Relaxed structures: P63/mmc Hf(0001) on Pm-3m VIr3(111)

3 cells of Hf(0001) on 1 of VIr3(111), with [01-10] along [10-1]; the film is strained by −2.5% and −2.5% in the plane and +1.0% along its normal. The learned potential PET-MAD placed the film on the substrate, for up to three pairs of terminations. DFT then relaxed up to 6 Å on each side of the interface, with the rest of the substrate held and the rest of the film rigid, and the same atoms of each slab alone.

The interface (Hf15Ir18V6), relaxed in r2SCAN+rVV10:
39
Lattice="5.3735 0 0 -2.6868 4.6536 0 0 0 38.4" pbc="T T F"
Ir 0.002 1.585 7.511
Ir -1.313 3.859 7.512
Ir 1.316 3.86 7.511
V 2.688 1.549 7.571
Ir 1.338 0.774 9.646
Ir 4.033 0.774 9.643
V -0.003 3.103 9.551
Ir 2.687 3.108 9.645
Ir 2.688 0.005 11.84
Ir 1.345 2.324 11.841
Ir 4.027 2.327 11.84
V -2.682 4.653 11.894
V 2.692 1.549 13.938
Ir 0 1.554 14.048
Ir -1.333 3.872 14.048
Ir 1.343 3.873 14.047
Ir 1.358 0.781 16.221
Ir 4.019 0.782 16.225
Ir 2.688 3.085 16.224
V 0.003 3.096 16.314
V -2.678 4.646 18.138
Ir 2.69 0.007 18.536
Ir 1.361 2.311 18.541
Ir 4.021 2.316 18.537
Hf -2.674 4.637 20.742
Hf 2.7 1.537 20.827
Hf 0.011 3.089 20.773
Hf 0.875 1.502 23.298
Hf -1.794 3.127 23.299
Hf 0.95 4.627 23.297
Hf 2.698 1.533 25.875
Hf 0.011 3.084 25.875
Hf -2.676 4.635 25.875
Hf 0.905 1.527 28.452
Hf 3.591 3.078 28.452
Hf 0.905 4.629 28.452
Hf 2.695 1.528 30.91
Hf 0.008 3.079 30.91
Hf 2.695 4.63 30.91

The strained slab of P63/mmc Hf(0001) alone (Hf15), relaxed in r2SCAN+rVV10:
15
Lattice="5.3735 0 0 -2.6868 4.6536 0 0 0 24" pbc="T T F"
Hf 2.702 1.512 6.989
Hf 0.014 3.063 6.988
Hf 2.701 4.614 6.989
Hf 0.914 1.518 9.385
Hf -1.772 3.069 9.384
Hf 0.914 4.62 9.385
Hf 2.703 1.515 12.002
Hf 0.016 3.066 12.002
Hf 2.703 4.617 12.002
Hf 0.91 1.509 14.578
Hf 3.597 3.06 14.578
Hf 0.91 4.612 14.578
Hf 2.7 1.51 17.036
Hf 0.014 3.061 17.036
Hf 2.7 4.612 17.036
